Relaxed structures: F-43m GaAs(110) on Pna21 MgGeN2(010)

4 cells of GaAs(110) on 3 of MgGeN2(010), with [001] along [100]; the film is strained by −2.8% and −3.1% in the plane and +1.8% along its normal. The learned potential PET-MAD placed the film on the substrate, for up to three pairs of terminations. DFT then relaxed up to 6 Å on each side of the interface, with the rest of the substrate held and the rest of the film rigid, and the same atoms of each slab alone.

The interface (48 As, 48 Ga, 36 Ge, 36 Mg and 72 N atoms), relaxed in r2SCAN+rVV10:
240
Lattice="0 5.4905 0 -15.4853 0 0 0 0 56" pbc="T T F"
N -12.403 2.248 6.637
N -7.241 2.248 6.637
N -2.08 2.248 6.637
Mg -10.402 2.253 6.797
Mg -5.24 2.253 6.797
Mg -0.079 2.253 6.797
N -14.778 0.36 6.913
N -9.616 0.36 6.913
N -4.454 0.36 6.913
Ge -13.025 0.684 7.074
Ge -7.863 0.684 7.074
Ge -2.702 0.684 7.074
N -12.2 5.142 8.317
N -7.038 5.142 8.317
N -1.877 5.142 8.317
Mg -12.915 3.246 8.366
Mg -7.753 3.246 8.366
Mg -2.591 3.246 8.366
Ge -10.344 5.087 8.423
Ge -5.182 5.087 8.423
Ge -0.021 5.087 8.423
N -15.01 3.3 8.531
N -9.848 3.3 8.531
N -4.686 3.3 8.531
N -14.998 0.559 9.949
N -9.836 0.559 9.949
N -4.675 0.559 9.949
Mg -12.899 0.473 10.119
Mg -7.737 0.473 10.119
Mg -2.575 0.473 10.119
Ge -10.37 2.349 10.06
Ge -5.209 2.349 10.06
Ge -0.047 2.349 10.06
N -12.226 2.425 10.18
N -7.064 2.425 10.18
N -1.902 2.425 10.18
N -14.804 3.075 11.598
N -9.642 3.075 11.598
N -4.48 3.075 11.598
Ge -12.945 3.15 11.72
Ge -7.783 3.15 11.72
Ge -2.621 3.15 11.72
Mg -10.324 5.024 11.703
Mg -5.162 5.024 11.703
Mg 0 5.024 11.703
N -12.416 4.941 11.836
N -7.254 4.941 11.836
N -2.093 4.941 11.836
N -12.416 2.195 13.242
N -7.254 2.195 13.242
N -2.093 2.195 13.242
Ge -12.945 0.405 13.357
Ge -7.783 0.405 13.357
Ge -2.621 0.405 13.357
Mg -10.324 2.278 13.375
Mg -5.162 2.278 13.375
Mg 0 2.278 13.375
N -14.804 0.33 13.48
N -9.642 0.33 13.48
N -4.48 0.33 13.48
N -12.223 5.161 14.894
N -7.061 5.161 14.894
N -1.899 5.161 14.894
Mg -12.905 3.212 14.999
Mg -7.743 3.212 14.999
Mg -2.581 3.212 14.999
Ge -10.364 5.086 15.017
Ge -5.202 5.086 15.017
Ge -0.04 5.086 15.017
N -14.997 3.295 15.132
N -9.835 3.295 15.132
N -4.673 3.295 15.132
N -14.997 0.55 16.538
N -9.835 0.55 16.538
N -4.673 0.55 16.538
Mg -12.905 0.467 16.671
Mg -7.743 0.467 16.671
Mg -2.581 0.467 16.671
Ge -10.364 2.34 16.654
Ge -5.202 2.34 16.654
Ge -0.04 2.34 16.654
N -12.223 2.415 16.776
N -7.061 2.415 16.776
N -1.899 2.415 16.776
N -14.804 3.075 18.191
N -9.642 3.075 18.191
N -4.48 3.075 18.191
Ge -12.945 3.15 18.313
Ge -7.783 3.15 18.313
Ge -2.621 3.15 18.313
Mg -10.324 5.024 18.296
Mg -5.162 5.024 18.296
Mg 0 5.024 18.296
N -12.416 4.941 18.429
N -7.254 4.941 18.429
N -2.093 4.941 18.429
N -12.416 2.195 19.835
N -7.254 2.195 19.835
N -2.093 2.195 19.835
Ge -12.945 0.405 19.95
Ge -7.783 0.405 19.95
Ge -2.621 0.405 19.95
Mg -10.324 2.278 19.968
Mg -5.162 2.278 19.968
Mg 0 2.278 19.968
N -14.797 0.342 20.064
N -9.643 0.31 20.087
N -4.479 0.331 20.059
N -7.048 5.149 21.459
N -12.237 5.17 21.525
N -1.896 5.189 21.49
Mg -12.912 3.192 21.648
Mg -7.764 3.231 21.578
Mg -2.54 3.234 21.588
Ge -10.386 5.064 21.616
Ge -5.198 5.067 21.57
Ge -0.028 5.105 21.602
N -15.02 3.311 21.66
N -4.631 3.297 21.726
N -9.839 3.273 21.809
N -9.768 0.509 23.11
N -4.699 0.531 23.083
N -15.023 0.585 23.128
Mg -7.695 0.529 23.194
Mg -2.623 0.511 23.247
Ge -5.186 2.314 23.199
Ge -0.037 2.388 23.22
Ge -10.346 2.256 23.315
N -7.022 2.46 23.305
Mg -12.921 0.45 23.406
N -1.916 2.454 23.374
N -12.178 2.402 23.468
N -14.77 3.302 24.573
Mg -10.044 4.805 24.748
Mg -5.126 4.961 24.795
Mg -0.237 5.018 24.804
N -9.453 2.845 24.931
N -4.524 2.939 24.852
N -7.284 4.994 24.925
Ge -7.533 3.125 24.974
Ge -2.586 3.093 24.999
Ge -12.987 3.204 24.991
N -2.391 4.959 25.047
N -12.083 4.895 25.075
Ga -5.65 2.163 26.358
Ga -9.571 1.68 26.527
As -3.372 0.212 26.583
As -7.42 0.351 26.622
As -11.615 0.23 26.73
Ga -1.663 1.922 26.917
As -15.169 0.571 26.962
Ga -13.259 1.963 26.999
Ga -7.431 4.357 28.62
As -9.393 2.921 28.664
As -5.442 2.996 28.662
Ga -3.54 4.481 28.719
Ga -11.266 4.418 28.802
As -1.612 3.145 28.947
Ga -15.202 4.616 28.853
As -13.268 3.182 29.01
As -7.439 0.222 30.72
As -11.273 0.313 30.804
As -3.593 0.301 30.786
Ga -9.334 1.701 30.803
Ga -5.527 1.699 30.777
As -15.194 0.351 30.909
Ga -13.236 1.699 30.879
Ga -1.658 1.716 30.864
As -13.244 3.051 32.851
As -9.372 3.051 32.851
As -5.501 3.051 32.851
As -1.63 3.051 32.851
Ga -15.179 4.463 32.851
Ga -11.308 4.463 32.851
Ga -7.437 4.463 32.851
Ga -3.565 4.463 32.851
As -15.179 0.305 34.885
As -11.308 0.305 34.885
As -7.437 0.305 34.885
As -3.565 0.305 34.885
Ga -13.244 1.718 34.885
Ga -9.373 1.718 34.885
Ga -5.501 1.718 34.885
Ga -1.63 1.718 34.885
As -13.244 3.051 36.918
As -9.372 3.051 36.918
As -5.501 3.051 36.918
As -1.63 3.051 36.918
Ga -15.179 4.463 36.918
Ga -11.308 4.463 36.918
Ga -7.437 4.463 36.918
Ga -3.565 4.463 36.918
As -15.179 0.305 38.951
As -11.308 0.305 38.951
As -7.437 0.305 38.951
As -3.565 0.305 38.951
Ga -13.244 1.718 38.952
Ga -9.373 1.718 38.952
Ga -5.501 1.718 38.952
Ga -1.63 1.718 38.952
As -13.244 3.051 40.985
As -9.372 3.051 40.985
As -5.501 3.051 40.985
As -1.63 3.051 40.985
Ga -15.179 4.463 40.985
Ga -11.308 4.463 40.985
Ga -7.437 4.463 40.985
Ga -3.565 4.463 40.985
As -15.179 0.305 43.018
As -11.308 0.305 43.018
As -7.437 0.305 43.018
As -3.565 0.305 43.018
Ga -13.244 1.718 43.019
Ga -9.373 1.718 43.019
Ga -5.501 1.718 43.019
Ga -1.63 1.718 43.019
Ga -15.18 4.446 45.026
Ga -11.309 4.446 45.026
Ga -7.438 4.446 45.026
Ga -3.566 4.446 45.026
As -13.245 3.024 45.071
As -9.374 3.024 45.071
As -5.503 3.024 45.071
As -1.631 3.024 45.071
As -15.183 0.307 47.05
As -11.312 0.307 47.05
As -7.44 0.307 47.05
As -3.569 0.307 47.05
Ga -13.247 1.734 47.18
Ga -9.375 1.734 47.18
Ga -5.504 1.734 47.18
Ga -1.633 1.734 47.18
Ga -15.187 4.047 48.692
Ga -11.315 4.047 48.692
Ga -7.444 4.047 48.692
Ga -3.573 4.047 48.692
As -13.251 2.84 49.389
As -9.38 2.84 49.389
As -5.509 2.84 49.389
As -1.637 2.84 49.389

The strained slab of F-43m GaAs(110) alone (48 As and 48 Ga atoms), relaxed in r2SCAN+rVV10:
96
Lattice="0 5.4905 0 -15.4853 0 0 0 0 36" pbc="T T F"
As -15.176 0.11 6.541
As -11.304 0.109 6.54
As -7.433 0.109 6.54
As -3.562 0.109 6.54
Ga -13.24 1.315 7.242
Ga -9.369 1.315 7.242
Ga -5.498 1.315 7.242
Ga -1.627 1.315 7.242
Ga -15.175 4.497 8.75
Ga -11.303 4.497 8.75
Ga -7.432 4.497 8.749
Ga -3.561 4.497 8.75
As -13.239 3.065 8.882
As -9.368 3.065 8.882
As -5.496 3.065 8.882
As -1.625 3.065 8.882
As -15.174 0.289 10.855
As -11.303 0.289 10.855
As -7.432 0.289 10.855
As -3.56 0.289 10.855
Ga -13.239 1.713 10.91
Ga -9.367 1.713 10.909
Ga -5.496 1.713 10.91
Ga -1.625 1.713 10.91
As -13.238 3.061 12.916
As -9.367 3.061 12.916
As -5.495 3.061 12.916
As -1.624 3.061 12.916
Ga -15.174 4.473 12.916
Ga -11.302 4.473 12.916
Ga -7.431 4.473 12.916
Ga -3.56 4.473 12.916
As -15.174 0.316 14.95
As -11.302 0.316 14.95
As -7.431 0.316 14.95
As -3.56 0.316 14.95
Ga -13.238 1.728 14.95
Ga -9.367 1.728 14.95
Ga -5.495 1.728 14.95
Ga -1.624 1.728 14.95
As -13.238 3.061 16.983
As -9.367 3.061 16.983
As -5.495 3.061 16.983
As -1.624 3.061 16.983
Ga -15.174 4.473 16.983
Ga -11.302 4.473 16.983
Ga -7.431 4.473 16.983
Ga -3.56 4.473 16.983
As -15.174 0.316 19.017
As -11.302 0.316 19.017
As -7.431 0.316 19.017
As -3.56 0.316 19.017
Ga -13.238 1.728 19.017
Ga -9.367 1.728 19.017
Ga -5.495 1.728 19.017
Ga -1.624 1.728 19.017
As -13.238 3.061 21.05
As -9.367 3.061 21.05
As -5.495 3.061 21.05
As -1.624 3.061 21.05
Ga -15.174 4.473 21.05
Ga -11.302 4.473 21.05
Ga -7.431 4.473 21.05
Ga -3.56 4.473 21.05
As -15.174 0.316 23.083
As -11.302 0.316 23.083
As -7.431 0.316 23.083
As -3.56 0.316 23.083
Ga -13.238 1.728 23.084
Ga -9.367 1.728 23.084
Ga -5.495 1.728 23.084
Ga -1.624 1.728 23.084
As -13.239 3.035 25.136
As -9.368 3.035 25.136
As -5.497 3.035 25.136
As -1.625 3.035 25.136
Ga -15.175 4.457 25.092
Ga -11.303 4.457 25.092
Ga -7.432 4.457 25.092
Ga -3.561 4.457 25.092
As -15.177 0.317 27.115
As -11.306 0.317 27.115
As -7.435 0.317 27.115
As -3.563 0.317 27.115
Ga -13.241 1.745 27.245
Ga -9.37 1.745 27.245
Ga -5.498 1.745 27.245
Ga -1.627 1.745 27.245
Ga -15.181 4.057 28.757
Ga -11.31 4.057 28.757
Ga -7.438 4.057 28.757
Ga -3.567 4.057 28.757
As -13.246 2.851 29.454
As -9.374 2.851 29.454
As -5.503 2.851 29.454
As -1.632 2.851 29.454

The interface (48 As, 48 Ga, 36 Ge, 36 Mg and 72 N atoms), relaxed in r2SCAN+rVV10:
240
Lattice="0 5.4905 0 -15.4853 0 0 0 0 56" pbc="T T F"
N -14.822 3.072 6.627
N -9.66 3.072 6.627
N -4.499 3.072 6.627
Mg -10.384 4.936 6.777
Mg -5.223 4.936 6.777
Mg -0.061 4.936 6.777
N -12.392 4.948 6.911
N -7.23 4.948 6.911
N -2.068 4.948 6.911
Ge -13.157 3.316 7.045
Ge -7.996 3.316 7.045
Ge -2.834 3.316 7.045
N -12.4 2.194 8.282
N -7.238 2.194 8.282
N -2.076 2.194 8.282
Ge -12.953 0.418 8.396
Ge -7.791 0.418 8.396
Ge -2.629 0.418 8.396
Mg -10.339 2.266 8.376
Mg -5.177 2.266 8.376
Mg -0.015 2.266 8.376
N -14.804 0.328 8.515
N -9.643 0.328 8.515
N -4.481 0.328 8.515
N -12.224 5.176 9.936
N -7.062 5.176 9.936
N -1.9 5.176 9.936
Mg -12.904 3.223 10.077
Mg -7.742 3.223 10.077
Mg -2.58 3.223 10.077
Ge -10.366 5.089 10.061
Ge -5.204 5.089 10.061
Ge -0.042 5.089 10.061
N -15.007 3.295 10.172
N -9.845 3.295 10.172
N -4.683 3.295 10.172
N -14.997 0.55 11.581
N -9.835 0.55 11.581
N -4.673 0.55 11.581
Mg -12.905 0.467 11.714
Mg -7.743 0.467 11.714
Mg -2.581 0.467 11.714
Ge -10.364 2.34 11.696
Ge -5.202 2.34 11.696
Ge -0.04 2.34 11.696
N -12.223 2.415 11.819
N -7.061 2.415 11.819
N -1.899 2.415 11.819
N -14.804 3.075 13.233
N -9.642 3.075 13.233
N -4.48 3.075 13.233
Mg -10.324 5.024 13.338
Mg -5.162 5.024 13.338
Mg 0 5.024 13.338
Ge -12.945 3.15 13.356
Ge -7.783 3.15 13.356
Ge -2.621 3.15 13.356
N -12.416 4.941 13.471
N -7.254 4.941 13.471
N -2.093 4.941 13.471
N -12.416 2.195 14.877
N -7.254 2.195 14.877
N -2.093 2.195 14.877
Ge -12.945 0.405 14.993
Ge -7.783 0.405 14.993
Ge -2.621 0.405 14.993
Mg -10.324 2.278 15.01
Mg -5.162 2.278 15.01
Mg 0 2.278 15.01
N -14.804 0.33 15.116
N -9.642 0.33 15.116
N -4.48 0.33 15.116
N -12.223 5.161 16.53
N -7.061 5.161 16.53
N -1.899 5.161 16.53
Mg -12.905 3.212 16.635
Mg -7.743 3.212 16.635
Mg -2.581 3.212 16.635
Ge -10.364 5.086 16.652
Ge -5.202 5.086 16.652
Ge -0.04 5.086 16.652
N -14.997 3.295 16.768
N -9.835 3.295 16.768
N -4.673 3.295 16.768
N -14.997 0.55 18.174
N -9.835 0.55 18.174
N -4.673 0.55 18.174
Mg -12.905 0.467 18.307
Mg -7.743 0.467 18.307
Mg -2.581 0.467 18.307
Ge -10.364 2.34 18.289
Ge -5.202 2.34 18.289
Ge -0.04 2.34 18.289
N -12.223 2.415 18.412
N -7.061 2.415 18.412
N -1.899 2.415 18.412
N -14.804 3.075 19.826
N -9.642 3.075 19.826
N -4.48 3.075 19.826
Ge -12.945 3.15 19.949
Ge -7.783 3.15 19.949
Ge -2.621 3.15 19.949
Mg -10.324 5.024 19.931
Mg -5.162 5.024 19.931
Mg 0 5.024 19.931
N -7.272 4.941 20.047
N -12.424 4.939 20.075
N -2.07 4.942 20.082
N -7.256 2.19 21.444
N -12.421 2.186 21.463
N -2.094 2.223 21.51
N -4.464 0.348 21.639
Ge -12.935 0.402 21.594
Ge -7.791 0.413 21.56
Ge -2.62 0.42 21.596
Mg -10.332 2.249 21.581
Mg -5.145 2.304 21.642
Mg -0.011 2.264 21.593
N -9.655 0.322 21.732
N -14.794 0.319 21.756
N -12.215 5.165 23.13
N -7.101 5.158 23.067
Mg -7.764 3.221 23.175
Ge -10.369 5.004 23.222
Ge -5.235 5.172 23.206
N -1.859 5.197 23.179
Mg -12.792 3.193 23.257
N -9.874 3.231 23.32
Mg -2.649 3.267 23.338
Ge -0.021 5.018 23.252
N -14.899 3.246 23.356
N -4.723 3.41 23.362
N -4.69 0.784 24.52
N -9.92 0.432 24.842
N -14.807 0.452 24.843
Mg -7.72 0.49 24.826
Mg -2.727 0.662 24.846
Ge -15.443 2.292 24.846
Mg -12.685 0.551 24.92
N -7.235 2.424 24.933
Ge -5.353 2.441 24.895
Ge -10.243 2.377 24.99
N -12.129 2.465 25.076
N -1.745 2.455 25.099
Ga -8.295 3.085 26.423
Ga -12.521 3.633 26.517
As -14.789 4.799 26.493
As -10.416 5.051 26.584
Ga -1.563 3.362 26.798
Ga -4.908 3.561 26.965
As -6.85 4.965 26.98
As -3.083 5.078 27.066
Ga -10.672 0.964 28.643
Ga -14.543 0.805 28.66
As -12.657 2.365 28.653
As -0.994 2.194 28.834
As -8.728 2.308 28.774
As -4.929 2.179 28.947
Ga -6.896 0.779 28.954
Ga -2.964 0.826 29.061
As -10.722 5.064 30.739
Ga -12.62 3.583 30.821
Ga -8.803 3.599 30.83
As -14.531 5.034 30.78
Ga -4.921 3.564 30.882
Ga -0.957 3.582 30.851
As -6.849 4.961 30.95
As -2.942 4.913 30.971
Ga -14.571 0.841 32.889
Ga -10.7 0.841 32.889
Ga -6.829 0.841 32.889
Ga -2.957 0.841 32.889
As -12.635 2.253 32.889
As -8.764 2.253 32.889
As -4.893 2.253 32.889
As -1.022 2.253 32.889
Ga -12.636 3.586 34.922
Ga -8.764 3.586 34.922
Ga -4.893 3.586 34.922
Ga -1.022 3.586 34.922
As -14.571 4.999 34.922
As -10.7 4.999 34.922
As -6.829 4.999 34.922
As -2.957 4.999 34.922
Ga -14.571 0.841 36.956
Ga -10.7 0.841 36.956
Ga -6.829 0.841 36.956
Ga -2.957 0.841 36.956
As -12.635 2.253 36.956
As -8.764 2.253 36.956
As -4.893 2.253 36.956
As -1.022 2.253 36.956
Ga -12.636 3.586 38.989
Ga -8.764 3.586 38.989
Ga -4.893 3.586 38.989
Ga -1.022 3.586 38.989
As -14.571 4.999 38.989
As -10.7 4.999 38.989
As -6.829 4.999 38.989
As -2.957 4.999 38.989
Ga -14.571 0.841 41.023
Ga -10.7 0.841 41.023
Ga -6.829 0.841 41.023
Ga -2.957 0.841 41.023
As -12.635 2.253 41.023
As -8.764 2.253 41.023
As -4.893 2.253 41.023
As -1.022 2.253 41.023
Ga -12.636 3.586 43.056
Ga -8.764 3.586 43.056
Ga -4.893 3.586 43.056
Ga -1.022 3.586 43.056
As -14.571 4.999 43.056
As -10.7 4.999 43.056
As -6.829 4.999 43.056
As -2.957 4.999 43.056
Ga -14.572 0.858 45.064
Ga -10.701 0.858 45.064
Ga -6.83 0.858 45.064
Ga -2.958 0.858 45.064
As -12.637 2.28 45.109
As -8.766 2.28 45.109
As -4.894 2.28 45.109
As -1.023 2.28 45.109
As -14.575 4.997 47.088
As -10.703 4.997 47.088
As -6.832 4.997 47.088
As -2.961 4.997 47.088
Ga -12.638 3.57 47.218
Ga -8.767 3.57 47.218
Ga -4.896 3.57 47.218
Ga -1.024 3.57 47.218
Ga -14.578 1.257 48.73
Ga -10.707 1.257 48.73
Ga -6.836 1.257 48.73
Ga -2.964 1.257 48.73
As -12.643 2.464 49.426
As -8.772 2.464 49.426
As -4.901 2.464 49.426
As -1.029 2.464 49.426
